Relaxed structures: GaAs/In0.1875Al0.375Ga0.4375As on In0.125Al0.875As(001)

Each layer is strained to the substrate's lattice, and an alloy is one quasirandom cell.

A superlattice of the two layers (Al7As48Ga36In5), relaxed in r2SCAN:
96
Lattice="8.0865 0 0 0 8.0865 0 0 0 34.0311" pbc="T T T"
Ga 8.084 0.001 0.648
Ga 4.044 0.001 0.7
Ga 4.044 4.043 0.7
Ga 8.085 4.044 0.66
As 2.008 0.001 2.071
As 6.077 -0.001 2.072
As 2.011 4.044 2.074
As 6.075 4.045 2.075
Ga 2.015 2.021 3.469
Ga 6.071 2.021 3.469
Ga 2.015 6.067 3.469
Ga 6.071 6.066 3.471
As 0 2.022 4.87
As 4.043 2.022 4.861
As 0 6.065 4.87
As 4.043 6.066 4.861
Ga 0 0.001 6.262
Ga 4.044 0.001 6.261
Ga 0 4.044 6.262
Ga 4.043 4.044 6.261
As 2.019 0 7.657
As 6.068 0 7.657
As 2.019 4.044 7.658
As 6.068 4.044 7.657
Ga 2.017 2.022 9.053
Ga 6.071 2.022 9.053
Ga 2.017 6.066 9.053
Ga 6.07 6.066 9.053
As 4.044 2.021 10.433
As 4.044 6.066 10.433
As 0.001 2.021 10.464
As 0.001 6.066 10.464
Ga 4.044 0 11.823
Ga 4.044 4.043 11.82
Ga 0.001 0 11.87
Ga 0.001 4.043 11.865
As 2.05 0 13.243
As 6.039 0.001 13.243
As 2.048 4.043 13.237
As 6.041 4.043 13.237
Ga 2.065 2.025 14.637
Ga 6.025 2.025 14.637
Ga 2.065 6.062 14.636
Ga 6.025 6.062 14.636
As 0.002 2.023 15.936
As 0.002 6.064 15.935
As 4.045 2.03 16.112
As 4.046 6.056 16.11
In 0.003 -0.001 17.541
In 0.003 4.045 17.545
Ga 4.045 4.045 17.55
Ga 4.045 8.085 17.514
As 2.136 0.003 19.025
As 5.956 -0.001 19.022
As 2.116 4.041 19.057
As 5.975 4.043 19.054
Al 2.069 2.008 20.429
Ga 6.007 2.008 20.431
Ga 2.075 6.078 20.425
Ga 6.011 6.077 20.429
As 8.084 1.924 21.75
As 0 6.156 21.753
As 4.037 2.02 21.892
As 4.043 6.067 21.892
Al 4.044 0 23.282
In 0.002 4.042 23.271
Ga 4.045 4.045 23.28
Al 8.083 8.085 23.261
As 2.031 0.001 24.678
As 6.052 0.001 24.68
As 2.131 4.042 24.775
As 5.96 4.038 24.772
Al 2.072 2 26.12
Al 6.014 1.998 26.125
Al 2.068 6.086 26.113
Ga 6.009 6.082 26.119
As 0.001 2.02 27.395
As 0 6.067 27.398
As 4.042 2 27.609
As 4.037 6.086 27.607
In 0 -0.001 29.012
In 0 4.044 29.004
Ga 4.045 4.045 29.015
Ga 4.045 8.084 29.047
As 2.109 0.002 30.532
As 5.98 0.001 30.531
As 2.114 4.042 30.518
As 5.974 4.043 30.517
Al 2.05 2.025 31.911
Ga 6.026 2.025 31.917
Ga 2.054 6.062 31.912
Ga 6.03 6.062 31.914
As 4.036 2.023 33.345
As 8.084 2.028 33.272
As 4.042 6.065 33.347
As 8.086 6.059 33.275
